Relaxed point defects in Sr2PtTiO6 (I4/m)

Each is one defect in a periodic cell, named by the atoms that it adds and removes. Nearby atoms may have rearranged, and its site needn't be the most stable one. Unless it was free, the lattice is the bulk crystal's, which may come from another functional.

One interstitial H atom (HO36Pt6Sr12Ti6, charge +1), loosely relaxed in r2SCAN:
61
Lattice="8.2927 -2.7642 -3.9562 2.7642 8.2927 -3.9562 8.2927 2.7642 3.9562" pbc="T T T"
Sr 8.277 5.509 -5.89
O 11.024 5.536 -5.901
Sr 13.815 5.521 -5.915
O 9.96 1.571 -3.967
Pt 8.332 2.708 -3.957
O 12.245 3.985 -3.964
O 15.056 4.338 -3.955
Ti 5.532 5.532 -3.958
O 7.064 6.705 -3.954
O 12.576 6.732 -3.964
O 4.361 7.118 -3.98
O 9.264 -1.004 -3.949
H 8.542 -0.3 -3.95
O 7.311 0.953 -3.948
O 6.722 3.938 -3.947
O 9.495 4.344 -3.948
Ti 11.058 5.496 -3.945
O 9.83 7.055 -3.871
O 15.409 7.061 -3.94
O 5.547 0.003 -1.998
O 11.054 -0.01 -2.012
Sr 5.573 2.773 -1.986
Sr 11.064 2.79 -1.953
O 13.871 2.772 -1.959
Sr 2.776 5.547 -2.011
O 5.513 5.541 -2.014
Sr 8.31 5.53 -2.032
O 11.112 5.489 -2.002
Sr 13.833 5.549 -1.996
O 16.629 5.491 -2.018
O 8.233 8.332 -1.953
Sr 11.068 8.27 -1.951
O 13.844 8.277 -1.952
O 8.347 2.701 -1.946
O 2.761 2.77 -1.948
Sr 8.262 0.025 -1.704
O 7.112 4.305 -0.101
O 9.515 6.758 -0.095
Pt 5.493 0.006 0.007
Pt 11.07 0.006 0.003
Pt 16.536 0.004 0
O 14.902 1.121 0.028
O 3.863 1.207 -0.012
O 6.751 1.574 -0.006
O 12.27 1.604 -0.017
Ti 13.846 2.733 0.004
Ti 8.302 2.776 0.011
Ti 2.854 2.854 -0.006
O 4.369 3.924 0.001
O 9.847 3.957 0.014
O 12.72 4.314 0.005
Pt 5.541 5.534 -0.014
Pt 11.098 5.525 -0.003
O 12.294 7.117 -0.007
Ti 8.298 8.318 -0.025
O 9.888 9.432 -0.02
O 9.503 1.245 0.093
Sr 8.281 5.586 1.718
Sr 11.073 2.745 1.948
Sr 5.536 2.75 1.985
O 8.237 2.825 1.951

One interstitial H atom (HO36Pt6Sr12Ti6, charge -1), loosely relaxed in r2SCAN:
61
Lattice="8.2927 -2.7642 -3.9562 2.7642 8.2927 -3.9562 8.2927 2.7642 3.9562" pbc="T T T"
Sr 11.058 2.826 -5.886
Sr 8.289 5.547 -5.936
O 11.126 5.613 -5.89
Sr 13.83 5.578 -5.868
O 9.483 -1.113 -4.063
Ti 11.052 0.022 -3.973
O 9.874 1.575 -3.958
O 9.511 4.361 -3.983
O 7.141 6.721 -3.955
O 9.857 7.079 -3.961
Pt 8.304 -2.724 -3.943
O 7.064 1.194 -3.948
Pt 8.272 2.789 -3.941
Pt 13.871 2.797 -3.931
O 6.676 3.988 -3.949
O 12.248 3.987 -3.947
O 15.026 4.422 -3.913
Ti 5.536 5.605 -3.936
Ti 11.051 5.578 -3.918
Ti 16.589 5.57 -3.929
O 12.649 6.656 -3.856
O 15.413 7.145 -3.949
O 4.478 7.279 -3.915
Sr 8.244 -0.033 -2.057
Sr 11.104 2.739 -2.062
O 5.489 0.024 -1.99
O 10.966 -0.014 -2.003
Sr 5.499 2.837 -1.994
O 10.997 5.531 -2.002
O 5.644 5.601 -1.959
Sr 8.287 5.559 -2.003
O 16.56 5.564 -1.984
O 13.848 8.38 -1.951
Sr 13.795 0.042 -1.919
O 8.226 2.786 -1.945
O 13.836 2.795 -1.929
Sr 16.556 2.844 -1.949
O 2.82 2.861 -1.925
Sr 13.83 5.552 -1.94
O 8.306 8.346 -1.934
Sr 11.01 8.278 -1.889
O 12.262 1.593 -0.05
Pt 5.516 0.029 0.015
Pt 10.987 0.021 0.01
O 9.174 0.903 0.004
O 3.934 1.25 0.049
O 14.979 1.241 0.043
O 6.607 1.662 -0.01
Ti 8.19 2.641 0.019
Ti 13.765 2.806 0.007
O 9.957 3.192 0.03
H 10.104 4.241 0.029
O 7.245 4.39 0.025
O 12.643 4.359 0.006
Pt 11.046 5.616 0.015
O 9.442 6.816 0.016
O 4.344 3.97 0.061
O 12.305 7.475 0.07
O 9.856 9.506 0.095
O 8.176 2.715 1.974
Sr 11.154 2.753 2.066

One interstitial Li atom (LiO36Pt6Sr12Ti6, charge -1), loosely relaxed in r2SCAN:
61
Lattice="8.2927 -2.7642 -3.9562 2.7642 8.2927 -3.9562 8.2927 2.7642 3.9562" pbc="T T T"
Sr 13.783 5.577 -5.974
O 11.143 5.346 -5.901
Sr 8.287 5.571 -5.926
O 15.415 7.175 -4.179
O 7.394 0.98 -4.129
O 9.942 1.565 -4.134
O 12.552 6.792 -4.053
O 4.415 7.058 -4.103
O 9.89 7.073 -4.126
Pt 8.303 2.761 -3.994
Ti 11.023 5.513 -3.965
Ti 16.53 5.594 -3.984
Pt 8.325 8.282 -3.965
O 9.455 4.411 -3.912
O 14.731 4.597 -3.912
Ti 5.544 5.538 -3.911
O 7.107 6.702 -3.945
Pt 2.799 8.204 -3.937
O 9.618 -1.29 -3.836
O 6.721 3.993 -3.752
O 12.192 3.958 -3.794
Li 15.43 4.162 -2.18
Sr 8.355 -0.041 -2.004
O 5.521 0.094 -2.017
O 11.008 0.175 -2.041
O 8.45 2.59 -1.989
O 14.152 2.605 -2.026
Sr 5.513 2.717 -1.998
Sr 11.039 2.789 -1.967
Sr 2.782 5.471 -2.03
O 5.375 5.684 -2.013
O 10.96 5.68 -2.037
Sr 13.576 5.846 -1.99
O 16.22 5.879 -1.971
O 8.416 8.133 -1.953
Sr 11.055 8.337 -2.027
O 13.952 8.304 -1.99
O 2.869 2.605 -1.944
Sr 8.338 5.561 -1.935
O 7.116 4.284 -0.184
O 13.148 4.32 -0.191
Pt 11.085 0.059 -0.054
O 12.299 1.661 -0.071
Ti 8.32 2.728 -0.092
Ti 13.939 2.765 -0.06
O 4.386 3.911 -0.056
O 12.294 7.145 -0.064
O 6.77 1.572 -0.029
Ti 2.838 2.784 -0.015
O 9.827 3.918 0.02
Pt 11.038 5.547 -0.019
Pt 5.538 5.567 -0.023
O 9.888 9.372 0.015
O 15.067 1.126 0.113
O 4.008 1.236 0.132
O 9.486 1.236 0.085
O 8.879 6.784 0.458
Sr 5.596 2.796 1.913
O 8.217 2.679 1.956
Sr 11.173 2.705 1.961
Sr 8.591 5.06 2.046

One interstitial Li atom (LiO78Pt13Sr26Ti13, charge +1), relaxed in r2SCAN:
131
Lattice="11.0569 5.5284 0 8.2927 -8.2927 -3.9562 -2.7642 -2.7642 -11.8687" pbc="T T T"
Sr 5.519 -8.309 -13.858
O 8.255 -8.259 -13.881
Sr 8.251 -5.476 -13.864
Sr 11.055 -2.754 -13.853
O 13.823 -2.762 -13.872
Sr 10.762 -7.999 -13.831
O 5.529 -5.522 -13.823
O 11.032 -5.485 -13.827
Sr 13.813 -5.531 -13.844
Pt 8.283 -8.293 -11.869
O 6.682 -7.1 -11.878
O 12.216 -7.086 -11.892
O 3.964 -6.695 -11.875
O 9.495 -6.685 -11.907
Ti 5.516 -5.566 -11.897
O 1.562 -4.364 -11.882
O 12.623 -4.362 -11.862
O -1.164 -3.973 -11.868
O 9.905 -3.958 -11.86
O 15.421 -3.972 -11.867
Pt 2.759 -2.759 -11.867
Pt 8.304 -2.764 -11.868
Pt 13.822 -2.764 -11.869
O 6.68 -1.573 -11.852
O 12.224 -1.556 -11.871
O 1.164 -1.537 -11.858
O 9.498 -1.16 -11.871
Ti 5.536 0.014 -11.884
Ti 11.061 0.001 -11.869
O 7.082 1.158 -11.861
Pt 8.289 2.756 -11.866
Ti 11.072 -5.493 -11.841
O 7.092 -4.372 -11.831
O 4.37 -3.972 -11.845
O 3.916 -1.121 -11.751
Sr 5.532 -8.303 -9.884
O 8.3 -8.298 -9.865
O 5.556 -5.574 -9.91
Sr 8.336 -5.582 -9.873
Sr 2.773 -5.526 -9.895
O 11.058 -5.536 -9.915
Sr 13.836 -5.532 -9.88
Sr 5.821 -3.061 -9.908
Sr -0.003 -2.755 -9.897
O 8.33 -2.799 -9.856
O 13.822 -2.767 -9.866
O 2.796 -2.728 -9.866
Sr 11.068 -2.748 -9.88
Li 4.151 -1.377 -9.889
O 5.5 -0.03 -9.915
Sr 8.297 -0.009 -9.885
O 11.063 0.003 -9.919
O 8.289 2.761 -9.863
O 4.381 -1.644 -8.028
Ti 8.295 -8.308 -7.904
O 9.847 -7.126 -7.92
O 7.121 -6.761 -7.902
Pt 5.532 -5.554 -7.899
Pt 11.064 -5.533 -7.912
O 3.935 -4.331 -7.909
O 9.48 -4.319 -7.894
O 14.984 -4.326 -7.902
O 6.793 -3.988 -7.857
O 1.214 -3.923 -7.922
O 12.266 -3.932 -7.905
O 17.795 -3.942 -7.901
Ti 2.758 -2.778 -7.898
Ti 8.336 -2.761 -7.875
Ti 13.821 -2.766 -7.915
O -1.203 -1.605 -7.911
O 9.863 -1.59 -7.908
O 15.375 -1.607 -7.921
O 1.614 -1.192 -7.927
O 7.131 -1.226 -7.922
O 12.658 -1.202 -7.918
Pt 5.536 -0.004 -7.914
Pt 11.063 0.008 -7.916
O 9.458 1.209 -7.913
O 6.733 1.601 -7.9
Ti 8.291 2.763 -7.912
O 8.295 -8.306 -5.956
O 2.795 -2.728 -5.972
O 13.83 -2.747 -5.967
O 8.298 2.768 -5.951
O 5.52 -5.545 -5.902
Sr 8.272 -5.532 -5.948
O 11.046 -5.55 -5.92
Sr 13.813 -5.528 -5.919
Sr 5.54 -2.765 -5.949
Sr 11.079 -2.761 -5.922
Sr 16.583 -2.759 -5.938
O 8.305 -2.744 -5.949
Sr 2.769 0.007 -5.929
O 5.52 -0.017 -5.912
Sr 8.291 0.007 -5.933
O 11.056 0.012 -5.913
Sr 13.826 -0.005 -5.931
Sr 11.05 2.769 -5.93
O 9.489 -6.704 -3.962
Ti 5.53 -5.527 -3.954
Ti 11.013 -5.532 -3.996
O 7.085 -4.361 -3.965
O 12.557 -4.304 -4.013
O 4.367 -3.966 -3.965
O 9.871 -3.974 -3.976
O 15.416 -3.963 -3.963
Pt 2.77 -2.758 -3.961
Pt 8.287 -2.76 -3.957
Pt 13.819 -2.74 -3.97
O 1.171 -1.559 -3.957
O 6.692 -1.555 -3.952
O 17.75 -1.563 -3.951
O 12.23 -1.532 -3.966
Ti 5.53 0 -3.956
Ti 11.057 0.015 -3.965
O 7.087 1.161 -3.967
O 12.613 1.177 -3.967
O 4.367 1.555 -3.96
O 9.888 1.558 -3.956
Pt 8.288 2.758 -3.951
O 3.972 -1.162 -3.945
O 9.505 -1.167 -3.949
O 15.033 -1.158 -3.947
O 2.761 -2.767 -1.961
Sr 5.516 -2.76 -1.988
Sr 2.769 -0.007 -1.979
O 5.54 0.017 -2
Sr 8.29 -0.007 -1.982
O 11.051 0.006 -2.003
Sr 11.066 2.759 -1.983
O 8.265 2.726 -1.941

One interstitial Ag atom (AgO36Pt6Sr12Ti6, charge +1), loosely relaxed in r2SCAN:
61
Lattice="8.2927 -2.7642 -3.9562 2.7642 8.2927 -3.9562 8.2927 2.7642 3.9562" pbc="T T T"
O 10.968 5.414 -5.909
Sr 8.289 5.553 -5.918
Sr 13.819 5.565 -5.918
O 15.007 4.369 -4.08
O 12.54 6.797 -4.112
O 9.877 7.08 -4.068
O 9.924 1.529 -3.968
O 6.724 3.996 -4.031
Ti 11 5.519 -4.012
O 7.078 6.729 -4.009
O 7.168 1.137 -3.89
Pt 8.352 2.802 -3.949
O 12.232 4.001 -3.931
Ti 5.571 5.57 -3.887
O 4.355 7.045 -3.861
O 15.401 7.054 -3.937
Pt 2.788 8.259 -3.937
O 9.607 -1.266 -3.788
O 9.492 4.408 -3.807
Sr 5.554 2.727 -2.051
Sr 11.029 8.366 -2.067
Sr 8.33 -0.023 -1.993
O 5.538 0.095 -2.006
O 11.189 0.097 -1.998
O 13.558 2.473 -1.971
O 8.211 2.742 -1.954
Sr 11.055 2.791 -1.954
Ag 15.214 4.169 -2.006
Sr 2.809 5.498 -1.997
O 5.63 5.528 -2.004
O 10.98 5.702 -2.003
O 16.903 5.825 -1.984
Sr 13.396 5.987 -1.973
O 8.336 8.209 -1.955
O 13.712 8.386 -1.962
O 2.862 2.597 -1.947
Sr 8.302 5.574 -1.894
O 9.852 9.477 -0.151
O 9.516 1.255 -0.097
Ti 8.292 2.731 -0.069
O 4.362 3.885 -0.132
O 12.685 4.318 -0.138
Pt 5.549 0 -0.001
Pt 11.074 0.032 -0.014
O 15.042 1.228 -0.01
Ti 13.799 2.715 0.014
O 9.849 3.942 -0.013
Pt 5.506 5.487 -0.01
Pt 11.07 5.529 0.002
O 12.287 7.122 0.007
Ti 8.36 8.347 -0.017
O 3.983 1.212 0.1
O 6.786 1.559 0.063
O 12.311 1.574 0.147
Ti 2.856 2.77 0.058
O 7.126 4.287 0.072
O 9.457 6.734 0.149
Sr 5.571 2.741 1.964
O 8.448 2.68 1.967
Sr 8.727 5.083 2
Sr 11.123 2.699 2.054

One interstitial Ag atom (AgO36Pt6Sr12Ti6, charge +3), relaxed in r2SCAN:
61
Lattice="8.2927 -2.7642 -3.9562 2.7642 8.2927 -3.9562 8.2927 2.7642 3.9562" pbc="T T T"
Pt 11.033 5.507 -7.882
Sr 8.353 5.475 -5.951
Sr 11.026 2.814 -5.942
Sr 13.807 5.532 -5.938
O 11.085 5.55 -5.92
O 15.39 7.09 -4.069
O 9.462 -1.136 -3.992
O 9.873 1.543 -4.029
Pt 8.302 2.806 -3.963
O 12.239 4.004 -3.967
O 9.538 4.361 -3.971
O 15.008 4.401 -3.956
Ti 11.057 5.555 -3.972
O 7.106 6.704 -3.985
O 12.581 6.741 -3.973
O 4.357 7.066 -4.009
O 9.877 7.1 -3.979
O 7.01 1.273 -3.897
O 6.727 4.013 -3.876
Ti 5.534 5.499 -3.885
Ti 11.145 0.109 -3.843
Sr 16.159 3.281 -2.063
O 5.574 -0.001 -2.01
Sr 8.25 -0.018 -2.002
O 10.998 0.052 -2.016
Sr 13.854 0.085 -1.957
Sr 5.5 2.727 -2.031
O 2.813 2.791 -1.991
O 8.353 2.761 -1.973
Sr 11.101 2.829 -1.988
O 13.776 2.812 -1.977
O 5.517 5.573 -2.007
Sr 8.308 5.569 -2.005
O 11.029 5.552 -2.024
Sr 13.763 5.628 -1.994
O 16.518 5.676 -2.009
O 13.89 8.189 -1.98
O 8.311 8.291 -1.981
Sr 11.09 8.289 -2.001
O 12.343 1.536 -0.09
Ti 8.209 2.702 -0.147
Pt 11.082 5.595 -0.061
Ti 8.289 8.37 -0.103
Pt 5.529 0.015 -0.005
Pt 11.051 0.004 -0.026
O 3.912 1.246 -0.011
O 9.48 1.266 0.04
O 15.028 1.263 0
O 6.728 1.605 -0.004
Ti 13.82 2.79 -0.015
O 9.891 3.944 0.005
O 4.333 3.967 -0.027
O 7.146 4.326 -0.018
O 12.617 4.311 -0.033
Pt 5.529 5.56 -0.026
O 9.465 6.795 0.023
O 12.276 7.146 -0.01
O 9.84 9.483 -0.02
Sr 11.485 2.29 2.033
O 8.253 2.782 1.96
Ag 9.677 4.169 1.962

One interstitial Ag atom (AgO36Pt6Sr12Ti6, charge -1), loosely relaxed in r2SCAN:
61
Lattice="8.2927 -2.7642 -3.9562 2.7642 8.2927 -3.9562 8.2927 2.7642 3.9562" pbc="T T T"
Sr 11.011 2.722 -5.936
O 10.99 5.262 -5.909
Sr 8.344 5.611 -5.918
O 6.932 6.821 -4.164
O 12.516 6.853 -4.236
O 6.85 1.382 -4.139
O 9.753 6.868 -4.069
Pt 8.303 2.748 -3.97
Ti 11.196 5.492 -3.972
O 4.213 6.891 -4.021
O 15.667 7.453 -4.039
O 9.71 1.355 -3.946
Pt 13.747 2.65 -3.919
O 6.876 4.133 -3.927
Ti 5.497 5.487 -3.914
Ti 16.546 5.778 -3.932
Pt 2.793 8.271 -3.928
Pt 8.315 8.255 -3.947
O 9.757 4.105 -3.798
O 12.394 4.105 -3.811
O 14.871 5.163 -3.835
O 9.656 -1.35 -3.582
Sr 8.381 5.477 -2.415
O 5.644 0.187 -1.986
O 11.335 0.296 -1.998
O 2.426 2.322 -1.982
O 8.182 2.517 -1.977
Sr 5.576 2.716 -2.036
Sr 11.041 2.771 -1.98
O 5.66 5.671 -2.003
O 11.154 5.755 -2.012
O 16.754 5.803 -1.996
O 13.686 8.082 -1.956
Sr 5.551 8.223 -2.018
Sr 11.054 8.269 -1.985
Sr 8.296 -0.008 -1.857
O 13.713 2.495 -1.891
O 8.234 8.046 -1.949
Sr 13.733 5.537 -1.841
Sr 16.656 2.615 -1.377
O 3.958 3.871 -0.628
O 9.601 4.132 -0.375
O 9.811 9.609 -0.296
O 6.785 3.91 -0.113
O 12.448 4.115 -0.093
Pt 11.132 0.033 -0.003
Ti 2.82 2.715 0.029
Ti 8.298 2.747 -0.011
Ti 13.755 2.749 0.004
Pt 11.015 5.492 0.02
O 4.086 1.286 0.12
O 9.594 1.331 0.059
Ag 7.842 6.038 0.131
O 9.722 6.983 0.139
O 6.968 1.326 0.213
O 15.169 1.364 0.167
O 12.45 6.884 0.249
O 12.34 1.542 0.345
Sr 5.639 2.751 1.867
O 8.409 2.953 1.95
Sr 11.039 2.678 2.06

One interstitial Ag atom (AgO36Pt6Sr12Ti6, atomic moments summing to 1 μB), loosely relaxed in r2SCAN:
61
Lattice="8.2927 -2.7642 -3.9562 2.7642 8.2927 -3.9562 8.2927 2.7642 3.9562" pbc="T T T"
Sr 11.054 2.825 -5.973
Sr 8.357 5.48 -5.982
Sr 13.795 5.591 -5.961
O 11.063 5.645 -5.919
O 15.431 7.115 -4.056
O 9.878 1.578 -4.023
Pt 8.284 2.799 -3.963
Pt 13.813 2.803 -3.955
O 12.216 3.994 -4.042
O 9.502 4.37 -4.032
O 14.993 4.421 -4.016
Ti 11.052 5.551 -3.962
O 4.409 7.155 -3.953
O 9.439 -1.098 -3.893
Ti 11.105 0.09 -3.947
O 7.034 1.234 -3.851
O 6.693 3.974 -3.904
Ti 5.543 5.522 -3.889
O 7.113 6.692 -3.921
O 12.615 6.703 -3.912
O 9.879 7.091 -3.915
O 5.57 -0.148 -2.021
Sr 8.266 0.006 -1.978
O 10.991 -0.024 -2.033
Sr 5.546 2.787 -1.968
O 8.306 2.785 -1.977
Sr 11.068 2.784 -2.038
O 13.747 2.974 -1.963
Sr 16.146 3.248 -2.045
O 11.022 5.444 -2.036
O 5.516 5.479 -1.981
Sr 8.332 5.505 -1.967
O 16.478 5.64 -2.02
O 13.968 8.239 -1.993
Sr 11.056 8.294 -1.991
O 8.32 8.369 -1.989
O 3.078 3.127 -1.942
Sr 13.74 5.642 -1.94
O 3.904 1.222 -0.092
O 15.001 1.261 -0.108
O 6.714 1.602 -0.108
O 12.303 1.565 -0.148
O 9.864 3.719 -0.13
O 12.322 7.291 -0.126
Ti 8.3 8.356 -0.087
Pt 5.532 0.007 -0.024
Pt 11.062 -0.009 -0.045
Pt 16.568 0.01 -0.008
O 9.412 1.116 0.005
Ti 8.287 2.713 -0.041
Ti 13.797 2.798 -0.01
Pt 11.092 5.591 -0.008
O 9.436 6.79 -0.002
O 12.646 4.312 0.086
O 7.151 4.362 0.062
O 9.839 9.481 0.056
O 4.342 3.972 0.175
Ag 9.732 4.267 1.916
Sr 11.432 2.322 2.008
O 8.108 2.52 1.953
Sr 5.573 2.778 1.959

One interstitial F atom (FO78Pt13Sr26Ti13, charge -1), relaxed in r2SCAN:
131
Lattice="11.0569 5.5284 0 8.2927 -8.2927 -3.9562 -2.7642 -2.7642 -11.8687" pbc="T T T"
Sr 5.525 -8.296 -13.858
O 8.257 -8.283 -13.881
Sr 8.259 -5.493 -13.861
O 13.819 -2.738 -13.875
Sr 10.827 -8.143 -13.798
O 5.525 -5.529 -13.828
O 10.999 -5.474 -13.822
Sr 13.822 -5.47 -13.839
Sr 11.037 -2.747 -13.846
O 7.071 1.176 -12
Pt 8.274 -8.29 -11.874
O 6.676 -7.091 -11.883
O 12.242 -7.053 -11.931
O 3.956 -6.682 -11.875
O 9.499 -6.691 -11.89
Ti 5.512 -5.53 -11.888
Ti 11.063 -5.507 -11.869
O 12.606 -4.343 -11.855
O -1.185 -3.983 -11.854
O 4.352 -3.989 -11.879
O 9.886 -3.961 -11.86
O 15.429 -3.947 -11.881
Pt 8.281 -2.766 -11.857
Pt 13.821 -2.752 -11.872
Pt 2.778 -2.744 -11.935
O 12.217 -1.561 -11.881
O 1.187 -1.515 -11.905
O 9.51 -1.186 -11.892
Ti 11.072 0.01 -11.877
O 1.52 -4.352 -11.804
O 7.081 -4.376 -11.841
O 6.673 -1.57 -11.797
Ti 5.443 -0.081 -11.734
F 4.415 -1.027 -10.344
Sr 5.528 -8.299 -9.889
O 8.28 -8.285 -9.873
O 5.533 -5.564 -9.911
Sr 8.308 -5.552 -9.887
Sr 2.75 -5.508 -9.893
O 11.061 -5.538 -9.927
Sr 13.81 -5.513 -9.863
Sr 0.021 -2.775 -9.908
O 2.696 -2.812 -9.887
O 8.3 -2.803 -9.856
Sr 11.058 -2.757 -9.895
O 13.817 -2.75 -9.865
Sr 8.372 0.012 -9.942
O 11.068 -0.03 -9.915
O 6.025 0.455 -9.878
O 8.266 2.752 -9.861
Sr 5.601 -2.941 -9.835
Ti 2.796 -2.735 -7.969
Pt 5.57 0.042 -7.958
Ti 8.289 -8.299 -7.911
O 9.849 -7.131 -7.944
O 7.133 -6.739 -7.906
Pt 5.531 -5.544 -7.902
Pt 11.045 -5.529 -7.924
O 3.94 -4.324 -7.931
O 9.452 -4.325 -7.916
O 14.993 -4.303 -7.928
O 6.759 -3.959 -7.852
O 1.209 -3.931 -7.913
O 12.264 -3.928 -7.913
O 17.794 -3.923 -7.92
Ti 8.304 -2.747 -7.904
Ti 13.831 -2.743 -7.915
O -1.204 -1.597 -7.939
O 4.335 -1.592 -7.882
O 9.866 -1.611 -7.918
O 15.385 -1.609 -7.901
O 1.582 -1.209 -7.906
O 7.145 -1.203 -7.921
O 12.664 -1.2 -7.899
Pt 11.062 0.003 -7.914
O 9.466 1.211 -7.919
Ti 8.286 2.765 -7.91
O 6.749 1.632 -7.743
O 8.319 -8.267 -5.964
Sr 13.751 -5.449 -6.011
O 2.75 -2.786 -5.972
O 13.83 -2.77 -5.957
O 8.309 -2.744 -5.96
Sr 2.787 -0.009 -5.967
O 8.331 2.809 -5.968
Sr 11.064 2.772 -5.962
O 5.51 -5.532 -5.903
Sr 8.273 -5.524 -5.944
O 11.009 -5.524 -5.926
Sr 16.593 -2.854 -5.874
Sr 11.05 -2.753 -5.929
Sr 5.508 -2.745 -5.936
O 5.462 -0.038 -5.916
Sr 8.274 0.03 -5.942
O 11.051 0.015 -5.912
Sr 13.823 0.025 -5.936
Ti 5.52 -5.524 -3.967
Ti 11.02 -5.536 -3.983
O 7.079 -4.358 -3.967
O 12.549 -4.315 -3.984
O 4.35 -3.972 -3.964
O 9.872 -3.964 -3.961
Pt 2.751 -2.765 -3.968
Pt 8.284 -2.757 -3.964
Pt 13.803 -2.76 -3.951
O 1.154 -1.562 -3.964
O 6.689 -1.552 -3.982
O 12.225 -1.532 -3.978
O 17.75 -1.546 -3.96
O 3.937 -1.169 -4.012
O 9.503 -1.169 -3.974
Ti 5.511 -0.01 -3.98
Ti 11.048 0.018 -3.968
O 7.054 1.181 -3.967
O 4.346 1.553 -3.965
O 9.88 1.556 -3.968
Pt 8.292 2.776 -3.951
O 9.503 -6.697 -3.944
O 15.338 -4.054 -3.866
O 15.035 -1.178 -3.936
O 12.607 1.159 -3.946
Sr 5.513 -2.759 -1.985
O 2.782 -2.741 -1.955
O 5.396 -0.157 -2.047
Sr 2.757 -0.013 -1.998
Sr 8.293 0.045 -1.989
O 11.028 -0.002 -1.999
Sr 11.021 2.767 -1.971
O 8.399 2.855 -1.958
O 6.786 1.482 -0.67
Pt 11.04 5.52 -0.002

One interstitial B atom (BO36Pt6Sr12Ti6, charge +3), loosely relaxed in r2SCAN:
61
Lattice="8.2927 -2.7642 -3.9562 2.7642 8.2927 -3.9562 8.2927 2.7642 3.9562" pbc="T T T"
Sr 11.049 2.738 -5.857
O 11.112 5.504 -5.905
Sr 8.276 5.626 -5.902
O 9.578 4.27 -4.123
Pt 8.285 2.756 -3.975
Pt 13.763 2.762 -3.959
O 6.751 4.051 -3.985
O 15.182 4.203 -3.966
Ti 5.448 5.505 -3.964
Ti 11.104 5.531 -3.987
O 12.652 6.665 -3.954
O 7.031 6.794 -4.004
O 4.331 7.049 -3.967
O 9.853 7.033 -3.979
Ti 11.101 -0.01 -3.914
O 6.985 1.242 -3.874
O 9.805 1.453 -3.93
O 12.194 3.91 -3.931
Ti 16.624 5.781 -3.946
O 15.391 7.1 -3.93
Pt 2.788 8.275 -3.932
Pt 13.816 8.296 -3.942
O 9.585 -1.269 -3.78
Sr 8.348 5.451 -2.449
Sr 5.527 8.293 -2.053
O 5.505 0.034 -1.975
Sr 8.262 -0.001 -1.952
O 11.139 0.05 -1.98
Sr 13.825 0.057 -1.996
Sr 5.529 2.745 -2.03
Sr 11.051 2.744 -1.994
O 8.277 2.831 -1.954
O 5.539 5.531 -2.003
O 10.998 5.495 -2.016
O 16.584 5.471 -2.044
Sr 11.068 8.257 -2.006
O 2.679 2.698 -1.928
O 13.821 2.76 -1.942
Sr 13.808 5.529 -1.912
O 8.33 8.317 -1.904
O 13.759 8.259 -1.945
Sr 16.646 2.679 -1.502
Pt 5.548 0.051 0.022
O 9.443 1.154 -0.007
O 4.001 1.276 0.044
O 15.036 1.255 0.046
O 12.268 1.591 0.049
O 6.754 1.69 0.004
Ti 8.408 2.698 0.01
Ti 13.783 2.759 0.029
O 9.92 3.815 0.013
O 4.307 3.958 -0.044
O 12.632 4.376 -0.003
O 7.405 4.713 0.005
Pt 11.002 5.453 0.009
B 7.888 6.018 0.002
O 9.171 6.483 0
O 12.191 7.102 0.019
O 9.896 9.443 0.01
O 8.269 2.812 1.954
Sr 11.105 2.753 2.056

One interstitial B atom (BO36Pt6Sr12Ti6, charge +1), loosely relaxed in r2SCAN:
61
Lattice="8.2927 -2.7642 -3.9562 2.7642 8.2927 -3.9562 8.2927 2.7642 3.9562" pbc="T T T"
Sr 8.286 5.527 -5.923
O 11.071 5.549 -5.911
Sr 13.847 5.531 -5.915
Sr 10.965 2.769 -5.805
O 15.077 4.251 -4.075
O 9.464 -1.165 -3.973
O 6.597 3.957 -3.984
O 12.278 4.024 -3.987
O 9.507 4.312 -3.966
Ti 11.066 5.511 -3.978
Ti 5.512 5.611 -3.956
O 9.826 7.024 -3.952
Ti 11.002 -0.006 -3.879
O 9.795 1.514 -3.855
Pt 8.224 2.772 -3.912
O 7.097 6.697 -3.879
O 12.506 6.768 -3.903
O 15.325 6.939 -3.944
O 4.546 7.302 -3.941
Pt 2.795 8.265 -3.942
Pt 8.282 8.269 -3.935
Pt 13.818 8.269 -3.946
O 6.946 1.228 -3.838
Sr 14.025 5.48 -2.235
O 2.558 2.815 -2.067
Sr 11.035 8.372 -2.134
O 5.473 -0.063 -1.972
O 11.051 -0.095 -1.993
O 13.829 2.762 -1.967
O 5.469 5.423 -2.018
O 11.038 5.396 -2.02
O 16.531 5.453 -1.97
O 13.842 8.324 -1.958
Sr 8.275 -0.008 -1.949
Sr 13.789 -0.012 -1.942
Sr 11.039 2.807 -1.921
O 8.287 2.873 -1.905
Sr 8.304 5.519 -1.929
O 8.392 8.272 -1.919
Sr 5.627 2.712 -1.828
Sr 16.332 2.726 -1.788
Pt 12.016 5.837 -0.339
O 3.967 1.284 -0.055
O 12.367 3.922 -0.053
O 15.031 1.196 -0.007
O 9.615 1.379 -0.037
O 12.388 1.395 -0.047
O 6.834 1.496 -0.014
Ti 13.767 2.709 0.03
O 4.209 3.955 -0.022
O 6.983 4.193 0.039
Pt 5.49 5.495 -0.023
O 11.983 7.743 -0.036
Ti 8.348 8.261 0.012
Ti 8.262 2.795 0.058
O 9.794 9.467 0.076
O 9.671 4.211 0.226
O 9.394 6.591 0.19
B 10.153 5.478 0.629
Sr 11.069 2.793 1.932
O 8.267 2.692 1.97
